Relaxed crystal structures

BaSrMn4P4 (P4/mmm), relaxed in r2SCAN:
{"group": "P4/mmm", "cell": {"a": 4.001, "c": 12.819}, "sites": [["Ba", "1a", 0, 0, 0], ["Sr", "1d", 0.5, 0.5, 0.5], ["Mn", "4i", 0, 0.5, 0.2561], ["P", "2g", 0, 0, 0.3635], ["P", "2h", 0.5, 0.5, 0.1489]]}

BaMn2AsP (I4mm), relaxed in r2SCAN:
{"group": "I4mm", "cell": {"a": 4.098, "c": 13.289}, "sites": [["Ba", "2a", 0, 0, 0], ["Mn", "4b", 0, 0.5, 0.2566], ["P", "2a", 0, 0, 0.3576], ["As", "2a", 0, 0, 0.6438]]}

BaMnZnP2 (P42/mmc), relaxed in r2SCAN:
{"group": "P4_2/mmc", "cell": {"a": 4.015, "c": 13.222}, "sites": [["Ba", "2c", 0, 0.5, 0], ["Mn", "2e", 0, 0, 0.25], ["Zn", "2f", 0.5, 0.5, 0.25], ["P", "4i", 0, 0.5, 0.3567]]}

BaMnBeP2 (P42/mmc), relaxed in r2SCAN:
{"group": "P4_2/mmc", "cell": {"a": 3.877, "c": 13.094}, "sites": [["Ba", "2c", 0, 0.5, 0], ["Mn", "2e", 0, 0, 0.25], ["Be", "2f", 0.5, 0.5, 0.25], ["P", "4i", 0, 0.5, 0.3513]]}

BaCrAlP2 (P42/mmc), relaxed in r2SCAN:
{"group": "P4_2/mmc", "cell": {"a": 3.946, "c": 13.549}, "sites": [["Ba", "2c", 0, 0.5, 0], ["Cr", "2e", 0, 0, 0.25], ["Al", "2f", 0.5, 0.5, 0.25], ["P", "4i", 0, 0.5, 0.3584]]}

Ba2Mn4AsP3 (P4mm), relaxed in r2SCAN:
{"group": "P4mm", "cell": {"a": 4.066, "c": 13.182}, "sites": [["Ba", "1a", 0, 0, 0], ["Ba", "1b", 0.5, 0.5, 0.5067], ["As", "1b", 0.5, 0.5, 0.1456], ["Mn", "2c", 0.5, 0, 0.26], ["Mn", "2c", 0.5, 0, 0.7535], ["P", "1a", 0, 0, 0.3628], ["P", "1a", 0, 0, 0.6507], ["P", "1b", 0.5, 0.5, 0.8562]]}

RaBaMn4P4 (P4/mmm), relaxed in r2SCAN:
{"group": "P4/mmm", "cell": {"a": 4.058, "c": 13.221}, "sites": [["Ba", "1a", 0, 0, 0], ["Ra", "1d", 0.5, 0.5, 0.5], ["Mn", "4i", 0, 0.5, 0.2465], ["P", "2g", 0, 0, 0.3494], ["P", "2h", 0.5, 0.5, 0.1438]]}
